Relaxed crystal structures

ErBi (Fm-3m), relaxed in revTPSS:
{"group": "Fm-3m", "cell": {"a": 6.208}, "sites": [["Er", "4a", 0, 0, 0], ["Bi", "4b", 0.5, 0.5, 0.5]]}
